Relaxed crystal structures

CaGdAlO4 (Cmcm), relaxed in r2SCAN:
{"group": "Cmcm", "cell": {"a": 5.163, "b": 11.928, "c": 5.167}, "sites": [["Al", "4c", 0, 0.2465, 0.25], ["Gd", "4c", 0, 0.6104, 0.25], ["Ca", "4c", 0, 0.8949, 0.25], ["O", "4c", 0, 0.4206, 0.25], ["O", "4c", 0, 0.085, 0.25], ["O", "8d", 0.25, 0.25, 0]]}

GdMgAlO4 (Pmc21), relaxed in r2SCAN:
{"group": "Pmc2_1", "cell": {"a": 3.025, "b": 10.515, "c": 9.092}, "sites": [["Gd", "2a", 0, 0.9063, 0.244], ["Gd", "2b", 0.5, 0.5995, 0.757], ["Al", "2a", 0, 0.1365, 0.064], ["Al", "2a", 0, 0.6384, 0.0837], ["Mg", "2b", 0.5, 0.3596, 0.9289], ["Mg", "2b", 0.5, 0.8549, 0.9266], ["O", "2a", 0, 0.3103, 0.09], ["O", "2a", 0, 0.5776, 0.2812], ["O", "2a", 0, 0.2859, 0.3958], ["O", "2a", 0, 0.0281, 0.4891], ["O", "2b", 0.5, 0.1676, 0.9212], ["O", "2b", 0.5, 0.9108, 0.7026], ["O", "2b", 0.5, 0.2325, 0.6328], ["O", "2b", 0.5, 0.4645, 0.532]]}

GdBeBO4 (P1), relaxed in r2SCAN:
{"group": "P1", "cell": {"a": 7.575, "b": 7.844, "c": 4.547, "alpha": 89.56, "beta": 92.73, "gamma": 89.95}, "sites": [["Gd", "1a", 0.491, 0, 0.254], ["Gd", "1a", 0.4719, 0.4953, 0.7868], ["Gd", "1a", 0.0188, 0.9871, 0.1982], ["Gd", "1a", 0.9485, 0.4998, 0.8329], ["B", "1a", 0.1802, 0.8284, 0.7231], ["B", "1a", 0.6897, 0.6588, 0.2462], ["B", "1a", 0.6677, 0.1648, 0.8186], ["B", "1a", 0.1862, 0.3347, 0.2672], ["Be", "1a", 0.7949, 0.3228, 0.3125], ["Be", "1a", 0.2776, 0.1635, 0.7719], ["Be", "1a", 0.3052, 0.666, 0.2202], ["Be", "1a", 0.7821, 0.83, 0.7503], ["O", "1a", 0.2435, 0.1734, 0.4198], ["O", "1a", 0.7088, 0.6633, 0.5694], ["O", "1a", 0.7292, 0.301, 0.6346], ["O", "1a", 0.2541, 0.8151, 0.436], ["O", "1a", 0.3177, 0.47, 0.3249], ["O", "1a", 0.6584, 0.9939, 0.6929], ["O", "1a", 0.2586, 0.9704, 0.8942], ["O", "1a", 0.7057, 0.4834, 0.137], ["O", "1a", 0.1619, 0.297, 0.9454], ["O", "1a", 0.819, 0.7673, 0.0998], ["O", "1a", 0.2002, 0.669, 0.8946], ["O", "1a", 0.7684, 0.1538, 0.1108], ["O", "1a", 0.4813, 0.2123, 0.8898], ["O", "1a", 0.5107, 0.718, 0.1375], ["O", "1a", 0.9877, 0.8789, 0.6762], ["O", "1a", 0.0071, 0.3917, 0.3502]]}

LiGdSiO4 (Pnma), relaxed in r2SCAN:
{"group": "Pnma", "cell": {"a": 10.766, "b": 6.47, "c": 4.91}, "sites": [["Li", "4a", 0, 0, 0], ["Gd", "4c", 0.2805, 0.25, 0.9498], ["Si", "4c", 0.0833, 0.25, 0.3952], ["O", "4c", 0.0891, 0.25, 0.7224], ["O", "4c", 0.4449, 0.25, 0.236], ["O", "8d", 0.1575, 0.0523, 0.2566]]}

GdMgBO4 (Pnma), relaxed in r2SCAN:
{"group": "Pnma", "cell": {"a": 8.503, "b": 6.607, "c": 4.991}, "sites": [["Mg", "4a", 0, 0, 0], ["Gd", "4c", 0.3547, 0.25, 0.9862], ["B", "4c", 0.1808, 0.25, 0.4679], ["O", "4c", 0.1169, 0.25, 0.7487], ["O", "4c", 0.3548, 0.25, 0.4592], ["O", "8d", 0.123, 0.0721, 0.3211]]}

LiGdSiO4 (Pnma), relaxed in r2SCAN:
{"group": "Pnma", "cell": {"a": 9.145, "b": 6.814, "c": 5.141}, "sites": [["Li", "4a", 0, 0, 0], ["Gd", "4c", 0.3739, 0.25, 0.9696], ["Si", "4c", 0.1872, 0.25, 0.4639], ["O", "4c", 0.1399, 0.25, 0.7693], ["O", "4c", 0.3623, 0.25, 0.4219], ["O", "8d", 0.1116, 0.0611, 0.3237]]}

LiLaSiO4 (Pnma), relaxed in r2SCAN:
{"group": "Pnma", "cell": {"a": 9.237, "b": 7.004, "c": 5.297}, "sites": [["Li", "4a", 0, 0, 0], ["La", "4c", 0.3605, 0.25, 0.9626], ["Si", "4c", 0.1839, 0.25, 0.4529], ["O", "4c", 0.1243, 0.25, 0.7426], ["O", "4c", 0.359, 0.25, 0.4381], ["O", "8d", 0.1185, 0.0651, 0.3045]]}

GdBeAlO4 (Pnma), relaxed in r2SCAN:
{"group": "Pnma", "cell": {"a": 8.589, "b": 6.374, "c": 5.03}, "sites": [["Al", "4a", 0, 0, 0], ["Gd", "4c", 0.3504, 0.25, -0.0161], ["Be", "4c", 0.1793, 0.25, 0.4626], ["O", "4c", 0.1102, 0.25, 0.7722], ["O", "4c", 0.37, 0.25, 0.4397], ["O", "8d", 0.1164, 0.0571, 0.2886]]}

GdBeScO4 (Pnma), relaxed in r2SCAN:
{"group": "Pnma", "cell": {"a": 8.903, "b": 6.631, "c": 5.231}, "sites": [["Sc", "4a", 0, 0, 0], ["Gd", "4c", 0.357, 0.25, -0.006], ["Be", "4c", 0.1786, 0.25, 0.4806], ["O", "4c", 0.1197, 0.25, 0.7898], ["O", "4c", 0.3595, 0.25, 0.4368], ["O", "8d", 0.1124, 0.0583, 0.3277]]}

GdMgBO4 (P21/c), relaxed in r2SCAN:
{"group": "P2_1/c", "cell": {"a": 5.238, "b": 6.227, "c": 10.425, "beta": 113.35}, "sites": [["Mg", "4e", 0.089, 0.1367, 0.4055], ["Gd", "4e", 0.4339, 0.5889, 0.6539], ["B", "4e", 0.0956, 0.6595, 0.3612], ["O", "4e", 0.1573, 0.6688, 0.9698], ["O", "4e", 0.1985, 0.0514, 0.9369], ["O", "4e", 0.2041, 0.1555, 0.2334], ["O", "4e", 0.2517, 0.6856, 0.2694]]}

SrGdAlO4 (Cmcm), relaxed in r2SCAN:
{"group": "Cmcm", "cell": {"a": 5.221, "b": 12.337, "c": 5.229}, "sites": [["Al", "4c", 0, 0.2445, 0.25], ["Gd", "4c", 0, 0.6122, 0.25], ["Sr", "4c", 0, 0.8968, 0.25], ["O", "4c", 0, 0.4247, 0.25], ["O", "4c", 0, 0.0916, 0.25], ["O", "8d", 0.25, 0.25, 0]]}
